Relaxed surfaces of KCu2S2 (I4/mmm)

Miller indices refer to the conventional cell with roughly a = 3.8 Å, c = 13.1 Å. A slab's termination, or an adsorbate's site, needn't be the most stable one. Unless it was free, the lattice is the bulk crystal's, which may come from another functional.

A (103) slab (12 Cu, 6 K and 12 S atoms), relaxed in PBEsol:
30
Lattice="3.7662 0 0 -1.8831 8.618 0 0 0 31.2027" pbc="T T F"
S 1.883 0.217 8.302
Cu 1.883 2.509 8.261
S 0 3.599 8.531
K 1.883 6.22 8.494
Cu 0 1.197 9.135
Cu 1.883 0.038 10.618
S 0 6.392 11.171
K 1.883 3.723 11.326
S 0 1.034 11.522
Cu 1.883 7.415 12.055
Cu 0 6.153 13.47
S 0 3.9 14.004
K 1.883 1.22 14.168
S 1.883 7.162 14.361
Cu 1.883 4.911 14.895
Cu 0 3.661 16.308
S 0 1.41 16.841
K 0 7.352 17.034
S 1.883 4.672 17.198
Cu 1.883 2.419 17.733
Cu 0 1.157 19.148
S 1.883 7.538 19.681
K 0 4.849 19.877
S 1.883 2.18 20.031
Cu 0 8.534 20.585
Cu 1.883 7.375 22.068
K 0 2.352 22.708
S 1.883 4.974 22.672
Cu 0 6.064 22.942
S 0 8.355 22.901

A (001) slab (8 Cu, 4 K and 8 S atoms), relaxed in PBEsol:
20
Lattice="5.3262 0 0 0 5.3262 0 0 0 28.5762" pbc="T T F"
K 0 0 8.204
S 2.663 0 9.673
S 0 2.663 9.673
Cu 1.334 1.334 11.033
Cu 3.992 1.334 11.033
Cu 1.334 3.992 11.033
Cu 3.992 3.992 11.033
S 0 0 12.388
S 2.663 2.663 12.383
K 2.663 0 14.288
K 0 2.663 14.288
S 0 0 16.193
S 2.663 2.663 16.188
Cu 1.329 1.329 17.543
Cu 3.997 1.329 17.543
Cu 1.329 3.997 17.543
Cu 3.997 3.997 17.543
S 2.663 0 18.903
S 0 2.663 18.903
K 2.663 2.663 20.372

A (102) slab (14 Cu, 7 K and 14 S atoms), relaxed in PBEsol:
35
Lattice="3.7662 0 0 0 15.0385 0 0 0 26.6921" pbc="T T F"
S 0 7.289 7.698
K 1.883 4.699 8.41
Cu 1.883 7.951 8.551
Cu 1.883 1.063 8.934
S 0 2.178 9.018
S 1.883 13.852 9.366
K 0 11.363 10.013
Cu 0 14.961 10.027
Cu 0 7.573 10.089
S 1.883 8.745 10.709
S 0 5.445 11.081
K 1.883 2.855 11.729
Cu 1.883 6.622 11.746
Cu 1.883 14.085 11.681
S 0 0.18 12.392
S 1.883 11.949 12.633
K 0 9.379 13.346
Cu 0 13.107 13.319
Cu 0 5.652 13.373
S 1.883 6.81 14.059
S 0 3.54 14.3
Cu 1.883 12.137 14.946
K 1.883 0.865 14.963
Cu 1.883 4.674 15.011
S 0 13.313 15.611
S 1.883 10.014 15.983
Cu 0 11.186 16.603
Cu 0 3.798 16.665
K 0 7.396 16.679
S 1.883 4.906 17.326
S 0 1.542 17.674
Cu 1.883 2.657 17.758
Cu 1.883 10.808 18.141
K 1.883 14.06 18.282
S 0 11.47 18.995

A (101) slab (16 Cu, 8 K and 16 S atoms), relaxed in PBEsol:
40
Lattice="7.0319 0 0 2.0171 7.2573 0 0 0 30.0312" pbc="T T F"
K 7.015 0.011 7.917
S 6.301 6.073 8.846
S 5.306 2.426 8.893
Cu 3.758 0.911 9.097
Cu 4.779 4.533 9.066
S 1.796 1.437 10.102
S 2.82 5.097 10.083
Cu 3.494 2.941 10.449
Cu 4.543 6.551 10.49
K 7.114 3.89 11.224
K 6.041 0.279 11.441
Cu 2.539 1.245 12.304
Cu 3.549 4.88 12.294
S 4.277 2.722 12.683
S 5.299 6.343 12.703
S 0.778 1.739 13.732
S 1.787 5.367 13.724
Cu 2.525 3.207 14.099
Cu 3.535 6.835 14.106
K 6.037 4.182 14.98
K 5.001 0.568 15.051
Cu 1.481 1.543 15.932
Cu 2.488 5.172 15.925
S 3.228 3.011 16.299
S 4.236 6.641 16.307
S 6.761 2.028 17.348
S 7.756 5.664 17.328
Cu 1.467 3.505 17.727
Cu 2.474 7.127 17.737
K 4.997 4.47 18.59
K 3.924 0.86 18.807
Cu 8.512 5.457 19.541
Cu 0.512 1.808 19.582
S 2.21 3.313 19.929
S 3.203 6.911 19.948
Cu 7.28 3.839 20.934
Cu 6.259 0.217 20.965
S 5.732 2.324 21.139
S 6.754 5.934 21.186
K 4.023 4.739 22.114
